Relaxed surfaces of FeNi2P (I-4)

Miller indices refer to the conventional cell with roughly a = 8.9 Å, c = 4.4 Å. A slab's termination, or an adsorbate's site, needn't be the most stable one. Unless it was free, the lattice is the bulk crystal's, which may come from another functional.

A (001) slab with N added as an adsorbate (16 Fe, 1 N, 32 Ni and 16 P atoms, net moment 44.1 μB), relaxed in RPBE with the first 42 atoms held:
65
Lattice="9.0546 0 0 0 9.0546 0 0 0 23.2949" pbc="T T F"
Ni 0.329 3.335 6.042
P 7.215 4.051 6.003
P 1.84 5.004 6.003
Ni 8.726 5.72 6.042
Fe 0.977 0.697 7.022
Fe 8.078 8.358 7.022
Ni 7.552 1.988 7.083
Ni 2.647 3.116 7.086
Ni 6.408 5.938 7.086
Ni 1.502 7.067 7.083
Fe 5.247 3.552 7.185
Fe 3.807 5.502 7.185
P 6.33 0.437 8.073
Ni 4.223 1.25 8.108
P 0.472 2.623 8.091
P 8.583 6.432 8.091
Ni 4.832 7.804 8.108
P 2.725 8.617 8.073
Ni 7.837 4.22 8.329
Ni 1.218 4.835 8.329
Fe 3.564 3.814 9.195
Fe 5.491 5.24 9.195
Ni 1.995 1.529 9.268
Ni 6.044 2.544 9.284
Ni 3.011 6.51 9.284
Ni 7.06 7.525 9.268
Fe 8.3 0.932 9.379
Fe 0.754 8.122 9.379
P 4.079 1.885 10.314
Ni 0.303 3.264 10.316
Ni 8.752 5.79 10.316
P 4.975 7.17 10.314
Ni 5.79 0.303 10.479
P 7.17 4.079 10.481
P 1.885 4.975 10.481
Ni 3.264 8.752 10.479
Fe 0.932 0.754 11.416
Fe 8.122 8.3 11.416
Ni 7.525 1.995 11.527
Ni 2.544 3.011 11.511
Ni 6.51 6.044 11.511
Ni 1.529 7.06 11.527
Fe 5.236 3.554 11.603
Fe 3.814 5.487 11.597
Ni 4.128 1.218 12.509
Ni 4.869 7.851 12.463
P 6.445 0.485 12.721
P 0.467 2.758 12.672
Ni 7.812 4.228 12.687
Ni 1.27 4.85 12.707
P 8.634 6.336 12.725
P 2.674 8.517 12.677
Fe 3.567 3.78 13.613
Fe 5.506 5.227 13.609
Ni 5.966 2.602 13.687
Ni 3.133 6.4 13.708
Ni 7.065 7.534 13.691
Fe 8.38 1.109 13.77
Fe 0.81 8.042 13.813
Ni 1.823 1.417 13.921
Ni 5.687 0.309 14.748
P 4.053 1.848 14.797
P 5.019 7.194 14.788
Ni 3.33 8.698 14.755
N 0.515 0.393 14.861

A (001) slab with O added as an adsorbate (16 Fe, 32 Ni, 1 O and 16 P atoms, net moment 45.6 μB), relaxed in RPBE with the first 42 atoms held:
65
Lattice="9.0546 0 0 0 9.0546 0 0 0 23.2949" pbc="T T F"
Ni 0.329 3.335 6.042
P 7.215 4.051 6.003
P 1.84 5.004 6.003
Ni 8.726 5.72 6.042
Fe 0.977 0.697 7.022
Fe 8.078 8.358 7.022
Ni 7.552 1.988 7.083
Ni 2.647 3.116 7.086
Ni 6.408 5.938 7.086
Ni 1.502 7.067 7.083
Fe 5.247 3.552 7.185
Fe 3.807 5.502 7.185
P 6.33 0.437 8.073
Ni 4.223 1.25 8.108
P 0.472 2.623 8.091
P 8.583 6.432 8.091
Ni 4.832 7.804 8.108
P 2.725 8.617 8.073
Ni 7.837 4.22 8.329
Ni 1.218 4.835 8.329
Fe 3.564 3.814 9.195
Fe 5.491 5.24 9.195
Ni 1.995 1.529 9.268
Ni 6.044 2.544 9.284
Ni 3.011 6.51 9.284
Ni 7.06 7.525 9.268
Fe 8.3 0.932 9.379
Fe 0.754 8.122 9.379
P 4.079 1.885 10.314
Ni 0.303 3.264 10.316
Ni 8.752 5.79 10.316
P 4.975 7.17 10.314
Ni 5.79 0.303 10.479
P 7.17 4.079 10.481
P 1.885 4.975 10.481
Ni 3.264 8.752 10.479
Fe 0.932 0.754 11.416
Fe 8.122 8.3 11.416
Ni 7.525 1.995 11.527
Ni 2.544 3.011 11.511
Ni 6.51 6.044 11.511
Ni 1.529 7.06 11.527
Fe 5.245 3.564 11.607
Fe 3.81 5.49 11.607
Ni 4.239 1.221 12.461
Ni 4.815 7.834 12.461
P 6.436 0.45 12.679
P 0.43 2.73 12.694
Ni 7.801 4.224 12.692
Ni 1.253 4.831 12.692
P 8.625 6.325 12.695
P 2.619 8.604 12.679
Fe 3.558 3.819 13.609
Fe 5.497 5.236 13.609
Ni 2.037 1.569 13.671
Ni 5.969 2.631 13.711
Ni 3.085 6.424 13.711
Ni 7.017 7.486 13.67
Fe 8.306 1.059 13.847
Fe 0.749 7.997 13.847
Ni 5.71 0.313 14.724
Ni 3.345 8.742 14.724
P 4.078 1.863 14.789
P 4.977 7.192 14.789
O 0.004 0.003 15.115

A (001) slab (16 Fe, 32 Ni and 16 P atoms, net moment 46.1 μB), relaxed in RPBE with the first 42 atoms held:
64
Lattice="9.0546 0 0 0 9.0546 0 0 0 23.2949" pbc="T T F"
Ni 0.329 3.335 6.042
P 7.215 4.051 6.003
P 1.84 5.004 6.003
Ni 8.726 5.72 6.042
Fe 0.977 0.697 7.022
Fe 8.078 8.358 7.022
Ni 7.552 1.988 7.083
Ni 2.647 3.116 7.086
Ni 6.408 5.938 7.086
Ni 1.502 7.067 7.083
Fe 5.247 3.552 7.185
Fe 3.807 5.502 7.185
P 6.33 0.437 8.073
Ni 4.223 1.25 8.108
P 0.472 2.623 8.091
P 8.583 6.432 8.091
Ni 4.832 7.804 8.108
P 2.725 8.617 8.073
Ni 7.837 4.22 8.329
Ni 1.218 4.835 8.329
Fe 3.564 3.814 9.195
Fe 5.491 5.24 9.195
Ni 1.995 1.529 9.268
Ni 6.044 2.544 9.284
Ni 3.011 6.51 9.284
Ni 7.06 7.525 9.268
Fe 8.3 0.932 9.379
Fe 0.754 8.122 9.379
P 4.079 1.885 10.314
Ni 0.303 3.264 10.316
Ni 8.752 5.79 10.316
P 4.975 7.17 10.314
Ni 5.79 0.303 10.479
P 7.17 4.079 10.481
P 1.885 4.975 10.481
Ni 3.264 8.752 10.479
Fe 0.932 0.754 11.416
Fe 8.122 8.3 11.416
Ni 7.525 1.995 11.527
Ni 2.544 3.011 11.511
Ni 6.51 6.044 11.511
Ni 1.529 7.06 11.527
Fe 5.241 3.564 11.6
Fe 3.814 5.491 11.6
Ni 4.216 1.217 12.467
Ni 4.838 7.838 12.467
P 6.432 0.474 12.704
P 0.439 2.725 12.721
Ni 7.804 4.221 12.687
Ni 1.251 4.833 12.687
P 8.616 6.329 12.721
P 2.623 8.581 12.704
Fe 3.555 3.805 13.61
Fe 5.5 5.25 13.61
Ni 1.986 1.501 13.713
Ni 5.941 2.643 13.706
Ni 3.113 6.412 13.706
Ni 7.069 7.554 13.713
Fe 8.358 0.978 13.773
Fe 0.697 8.077 13.773
Ni 5.718 0.329 14.753
P 4.05 1.842 14.791
P 5.005 7.213 14.791
Ni 3.336 8.726 14.753
